Relaxed structures from a DFT study of these cases:
- HfCl4 adsorbed on bare Rh(111)
- the reaction HfCl4 → HfCl3* + Cl* on bare Rh(111)

They can include metastable forms and reference structures, such as a clean host or a free molecule. Learned potentials proposed many of the starting structures, and made any amorphous part.

A slab (Cl4HfRh64, net moment 1.3 μB), relaxed in r2SCAN+rVV10 with the first 32 atoms held:
69
Lattice="10.7142 0 0 -5.3571 9.2788 0 0 0 25" pbc="T T F"
Rh 0 1.546 6
Rh 2.679 1.546 6
Rh 5.357 1.546 6
Rh 8.036 1.546 6
Rh -1.339 3.866 6
Rh 1.339 3.866 6
Rh 4.018 3.866 6
Rh 6.696 3.866 6
Rh -2.679 6.186 6
Rh 0 6.186 6
Rh 2.679 6.186 6
Rh 5.357 6.186 6
Rh -4.018 8.506 6
Rh -1.339 8.506 6
Rh 1.339 8.506 6
Rh 4.018 8.506 6
Rh 1.339 0.773 8.187
Rh 4.018 0.773 8.187
Rh 6.696 0.773 8.187
Rh 9.375 0.773 8.187
Rh 0 3.093 8.187
Rh 2.679 3.093 8.187
Rh 5.357 3.093 8.187
Rh 8.036 3.093 8.187
Rh -1.339 5.413 8.187
Rh 1.339 5.413 8.187
Rh 4.018 5.413 8.187
Rh 6.696 5.413 8.187
Rh -2.679 7.732 8.187
Rh 0 7.732 8.187
Rh 2.679 7.732 8.187
Rh 5.357 7.732 8.187
Rh 0.004 0.006 10.341
Rh 8.031 0.002 10.342
Rh -1.334 2.31 10.31
Rh 1.334 2.332 10.347
Rh 4.015 2.322 10.332
Rh 6.7 2.327 10.337
Rh 5.358 4.638 10.339
Rh -2.677 4.651 10.338
Rh -4.011 6.954 10.349
Rh 1.341 6.957 10.331
Rh 4.017 6.954 10.34
Rh -2.675 9.277 10.336
Rh -0.002 9.274 10.333
Rh 2.664 4.635 10.357
Rh 0.007 4.651 10.377
Rh -1.342 6.941 10.379
Rh -0.014 1.534 12.492
Rh 2.686 1.538 12.486
Rh 8.035 1.545 12.498
Rh 5.357 1.553 12.49
Rh -1.369 3.826 12.498
Rh 4.03 3.867 12.489
Rh 6.687 3.851 12.497
Rh 2.702 6.199 12.485
Rh 5.343 6.192 12.49
Rh -4.027 8.518 12.49
Rh -1.348 8.537 12.488
Rh 1.358 8.531 12.487
Rh 4.021 8.512 12.496
Rh 1.358 3.851 12.596
Rh -2.701 6.195 12.589
Rh 0.019 6.239 12.581
Hf -0.904 4.58 14.804
Cl 0.337 6.75 14.944
Cl 1.379 3.56 14.991
Cl -2.946 6.035 14.985
Cl 8.917 3.036 16.323

A slab (Cl4HfRh64, net moment 1.3 μB), relaxed in r2SCAN+rVV10 with the first 32 atoms held:
69
Lattice="10.7142 0 0 -5.3571 9.2788 0 0 0 25" pbc="T T F"
Rh 0 1.546 6
Rh 2.679 1.546 6
Rh 5.357 1.546 6
Rh 8.036 1.546 6
Rh -1.339 3.866 6
Rh 1.339 3.866 6
Rh 4.018 3.866 6
Rh 6.696 3.866 6
Rh -2.679 6.186 6
Rh 0 6.186 6
Rh 2.679 6.186 6
Rh 5.357 6.186 6
Rh -4.018 8.506 6
Rh -1.339 8.506 6
Rh 1.339 8.506 6
Rh 4.018 8.506 6
Rh 1.339 0.773 8.187
Rh 4.018 0.773 8.187
Rh 6.696 0.773 8.187
Rh 9.375 0.773 8.187
Rh 0 3.093 8.187
Rh 2.679 3.093 8.187
Rh 5.357 3.093 8.187
Rh 8.036 3.093 8.187
Rh -1.339 5.413 8.187
Rh 1.339 5.413 8.187
Rh 4.018 5.413 8.187
Rh 6.696 5.413 8.187
Rh -2.679 7.732 8.187
Rh 0 7.732 8.187
Rh 2.679 7.732 8.187
Rh 5.357 7.732 8.187
Rh 0.005 0.002 10.339
Rh 8.028 0 10.34
Rh -1.339 2.328 10.349
Rh 1.34 2.322 10.339
Rh 4.017 2.316 10.332
Rh 6.696 2.323 10.336
Rh -0.011 4.635 10.338
Rh 2.67 4.639 10.338
Rh 5.362 4.639 10.332
Rh -4.016 6.961 10.331
Rh 1.344 6.968 10.31
Rh 4.019 6.954 10.343
Rh -0.009 9.268 10.348
Rh -2.661 4.645 10.379
Rh -1.354 6.959 10.377
Rh -2.668 9.268 10.356
Rh 0.002 1.531 12.489
Rh 8.03 1.532 12.49
Rh 2.672 1.556 12.489
Rh 5.361 1.557 12.486
Rh 6.674 3.843 12.488
Rh 1.357 3.867 12.498
Rh 4.013 3.863 12.49
Rh 0.05 6.18 12.499
Rh 2.68 6.186 12.498
Rh 5.326 6.189 12.487
Rh -4.041 8.518 12.485
Rh 1.358 8.501 12.491
Rh 4.011 8.505 12.496
Rh -1.336 3.843 12.588
Rh -2.733 6.176 12.58
Rh -1.334 8.53 12.597
Hf -0.835 6.218 14.806
Cl -3.335 6.198 14.943
Cl -1.069 3.722 14.983
Cl -1.101 8.705 14.992
Cl 0.944 6.219 16.329

A slab (Cl4HfRh64, net moment 1.4 μB), relaxed in r2SCAN+rVV10 with the first 32 atoms held:
69
Lattice="10.7142 0 0 -5.3571 9.2788 0 0 0 25" pbc="T T F"
Rh 0 1.546 6
Rh 2.679 1.546 6
Rh 5.357 1.546 6
Rh 8.036 1.546 6
Rh -1.339 3.866 6
Rh 1.339 3.866 6
Rh 4.018 3.866 6
Rh 6.696 3.866 6
Rh -2.679 6.186 6
Rh 0 6.186 6
Rh 2.679 6.186 6
Rh 5.357 6.186 6
Rh -4.018 8.506 6
Rh -1.339 8.506 6
Rh 1.339 8.506 6
Rh 4.018 8.506 6
Rh 1.339 0.773 8.187
Rh 4.018 0.773 8.187
Rh 6.696 0.773 8.187
Rh 9.375 0.773 8.187
Rh 0 3.093 8.187
Rh 2.679 3.093 8.187
Rh 5.357 3.093 8.187
Rh 8.036 3.093 8.187
Rh -1.339 5.413 8.187
Rh 1.339 5.413 8.187
Rh 4.018 5.413 8.187
Rh 6.696 5.413 8.187
Rh -2.679 7.732 8.187
Rh 0 7.732 8.187
Rh 2.679 7.732 8.187
Rh 5.357 7.732 8.187
Rh 5.357 0.011 10.338
Rh -1.336 2.314 10.337
Rh 1.336 2.314 10.336
Rh 0 4.637 10.335
Rh 2.683 4.645 10.345
Rh 5.357 4.613 10.334
Rh 8.031 4.645 10.345
Rh -4.003 6.968 10.309
Rh -1.344 6.96 10.332
Rh 1.343 6.96 10.332
Rh 4.003 6.968 10.309
Rh 2.669 0.003 10.352
Rh 8.044 0.003 10.352
Rh 4.015 2.338 10.37
Rh 6.699 2.338 10.37
Rh 5.357 9.254 10.404
Rh 5.357 6.185 12.39
Rh 2.676 1.546 12.494
Rh 5.357 1.54 12.503
Rh 8.037 1.546 12.493
Rh 0 1.556 12.503
Rh -1.321 3.862 12.487
Rh 1.321 3.862 12.486
Rh -2.646 6.188 12.486
Rh 0 6.189 12.486
Rh 2.647 6.189 12.485
Rh -1.32 8.513 12.488
Rh 1.319 8.513 12.488
Rh 3.992 3.856 12.592
Rh 6.722 3.855 12.591
Rh -3.994 8.512 12.599
Rh 3.994 8.512 12.599
Hf 5.357 6.229 14.735
Cl 3.659 4.436 15.041
Cl 7.059 4.439 15.04
Cl -3.653 8.012 15.053
Cl 3.652 8.01 15.052

A slab (Cl4HfRh64, net moment 1.3 μB), relaxed in r2SCAN+rVV10 with the first 32 atoms held:
69
Lattice="10.7142 0 0 -5.3571 9.2788 0 0 0 25" pbc="T T F"
Rh 0 1.546 6
Rh 2.679 1.546 6
Rh 5.357 1.546 6
Rh 8.036 1.546 6
Rh -1.339 3.866 6
Rh 1.339 3.866 6
Rh 4.018 3.866 6
Rh 6.696 3.866 6
Rh -2.679 6.186 6
Rh 0 6.186 6
Rh 2.679 6.186 6
Rh 5.357 6.186 6
Rh -4.018 8.506 6
Rh -1.339 8.506 6
Rh 1.339 8.506 6
Rh 4.018 8.506 6
Rh 1.339 0.773 8.187
Rh 4.018 0.773 8.187
Rh 6.696 0.773 8.187
Rh 9.375 0.773 8.187
Rh 0 3.093 8.187
Rh 2.679 3.093 8.187
Rh 5.357 3.093 8.187
Rh 8.036 3.093 8.187
Rh -1.339 5.413 8.187
Rh 1.339 5.413 8.187
Rh 4.018 5.413 8.187
Rh 6.696 5.413 8.187
Rh -2.679 7.732 8.187
Rh 0 7.732 8.187
Rh 2.679 7.732 8.187
Rh 5.357 7.732 8.187
Rh 0.005 0.002 10.343
Rh 8.032 0.006 10.34
Rh 1.336 2.327 10.337
Rh 4.021 2.322 10.333
Rh 6.701 2.332 10.348
Rh 9.37 2.311 10.31
Rh 2.678 4.638 10.339
Rh -0.001 4.651 10.338
Rh 1.332 6.955 10.349
Rh 4.018 6.954 10.34
Rh 6.695 6.957 10.331
Rh -2.676 9.274 10.332
Rh -0.003 9.277 10.337
Rh 5.372 4.635 10.357
Rh -2.685 4.652 10.377
Rh -1.336 6.941 10.379
Rh 0 1.546 12.499
Rh 5.35 1.538 12.486
Rh 8.049 1.533 12.491
Rh 2.678 1.552 12.49
Rh -1.309 3.826 12.499
Rh 1.348 3.85 12.497
Rh 4.006 3.867 12.489
Rh 2.693 6.192 12.489
Rh 5.334 6.199 12.485
Rh -4.036 8.531 12.487
Rh -1.33 8.536 12.488
Rh 1.349 8.518 12.49
Rh 4.015 8.512 12.496
Rh 6.678 3.85 12.597
Rh -2.697 6.238 12.579
Rh 0.023 6.194 12.588
Hf -1.783 4.575 14.806
Cl -3.019 6.749 14.942
Cl 6.646 3.558 14.992
Cl 0.26 6.028 14.984
Cl -0.894 3.035 16.329

A slab (Cl4HfRh64, net moment 1.4 μB), relaxed in r2SCAN+rVV10 with the first 32 atoms held:
69
Lattice="10.7142 0 0 -5.3571 9.2788 0 0 0 25" pbc="T T F"
Rh 0 1.546 6
Rh 2.679 1.546 6
Rh 5.357 1.546 6
Rh 8.036 1.546 6
Rh -1.339 3.866 6
Rh 1.339 3.866 6
Rh 4.018 3.866 6
Rh 6.696 3.866 6
Rh -2.679 6.186 6
Rh 0 6.186 6
Rh 2.679 6.186 6
Rh 5.357 6.186 6
Rh -4.018 8.506 6
Rh -1.339 8.506 6
Rh 1.339 8.506 6
Rh 4.018 8.506 6
Rh 1.339 0.773 8.187
Rh 4.018 0.773 8.187
Rh 6.696 0.773 8.187
Rh 9.375 0.773 8.187
Rh 0 3.093 8.187
Rh 2.679 3.093 8.187
Rh 5.357 3.093 8.187
Rh 8.036 3.093 8.187
Rh -1.339 5.413 8.187
Rh 1.339 5.413 8.187
Rh 4.018 5.413 8.187
Rh 6.696 5.413 8.187
Rh -2.679 7.732 8.187
Rh 0 7.732 8.187
Rh 2.679 7.732 8.187
Rh 5.357 7.732 8.187
Rh 0 0.006 10.347
Rh 2.682 0 10.335
Rh 5.357 0.001 10.334
Rh 8.037 0.007 10.338
Rh 1.335 2.303 10.308
Rh 6.7 2.322 10.335
Rh -0.021 4.644 10.347
Rh 8.032 4.637 10.341
Rh 2.692 4.652 10.299
Rh 1.335 6.953 10.344
Rh 4.014 6.958 10.338
Rh 6.698 6.953 10.339
Rh -1.32 2.326 10.392
Rh 4.01 2.326 10.352
Rh 5.341 4.622 10.376
Rh -1.327 6.945 10.363
Rh 1.358 3.867 12.392
Rh 2.691 1.525 12.482
Rh 5.356 1.544 12.492
Rh 8.017 1.528 12.495
Rh 6.678 3.865 12.492
Rh -2.695 6.195 12.491
Rh 2.696 6.203 12.479
Rh 5.357 6.191 12.5
Rh -4.016 8.485 12.488
Rh -1.344 8.51 12.491
Rh 1.341 8.524 12.485
Rh 4.016 8.5 12.49
Rh 0.007 1.516 12.602
Rh -1.385 3.856 12.62
Rh 3.99 3.872 12.609
Rh 0.003 6.225 12.604
Hf 0.671 3.871 14.681
Cl -1.816 3.899 15.005
Cl 0.502 1.431 15.061
Cl 3.163 3.839 15.052
Cl 0.554 6.315 15.053

A slab (Cl4HfRh64, net moment 1.5 μB), relaxed in r2SCAN+rVV10 with the first 32 atoms held:
69
Lattice="10.7142 0 0 -5.3571 9.2788 0 0 0 25" pbc="T T F"
Rh 0 1.546 6
Rh 2.679 1.546 6
Rh 5.357 1.546 6
Rh 8.036 1.546 6
Rh -1.339 3.866 6
Rh 1.339 3.866 6
Rh 4.018 3.866 6
Rh 6.696 3.866 6
Rh -2.679 6.186 6
Rh 0 6.186 6
Rh 2.679 6.186 6
Rh 5.357 6.186 6
Rh -4.018 8.506 6
Rh -1.339 8.506 6
Rh 1.339 8.506 6
Rh 4.018 8.506 6
Rh 1.339 0.773 8.187
Rh 4.018 0.773 8.187
Rh 6.696 0.773 8.187
Rh 9.375 0.773 8.187
Rh 0 3.093 8.187
Rh 2.679 3.093 8.187
Rh 5.357 3.093 8.187
Rh 8.036 3.093 8.187
Rh -1.339 5.413 8.187
Rh 1.339 5.413 8.187
Rh 4.018 5.413 8.187
Rh 6.696 5.413 8.187
Rh -2.679 7.732 8.187
Rh 0 7.732 8.187
Rh 2.679 7.732 8.187
Rh 5.357 7.732 8.187
Rh 0.003 0.006 10.337
Rh 2.679 0 10.341
Rh 8.032 0.002 10.332
Rh -1.333 2.327 10.341
Rh 1.332 2.315 10.315
Rh 4.014 2.325 10.336
Rh 2.679 4.649 10.319
Rh 5.356 4.64 10.337
Rh 1.333 6.949 10.346
Rh -4.016 6.957 10.334
Rh -0.002 9.276 10.327
Rh 6.697 2.342 10.359
Rh -2.667 4.638 10.355
Rh -0.011 4.647 10.383
Rh -1.355 6.942 10.371
Rh 4.029 6.948 10.362
Rh 0.012 1.528 12.489
Rh 2.68 1.547 12.499
Rh 5.349 1.54 12.489
Rh 8.028 1.523 12.483
Rh 1.387 3.84 12.506
Rh 6.679 3.829 12.52
Rh 3.995 3.85 12.498
Rh -2.668 6.215 12.516
Rh 2.686 6.19 12.496
Rh 5.315 6.213 12.522
Rh -4.021 8.539 12.493
Rh -1.346 8.533 12.485
Rh 1.352 8.527 12.482
Rh 4.011 8.515 12.491
Rh -1.348 3.821 12.603
Rh 0.013 6.242 12.619
Cl 6.642 5.449 14.369
Hf 0.599 4.461 14.744
Cl -1.443 3.273 15.114
Cl 0.01 6.779 15.058
Cl 2.242 3.891 16.298
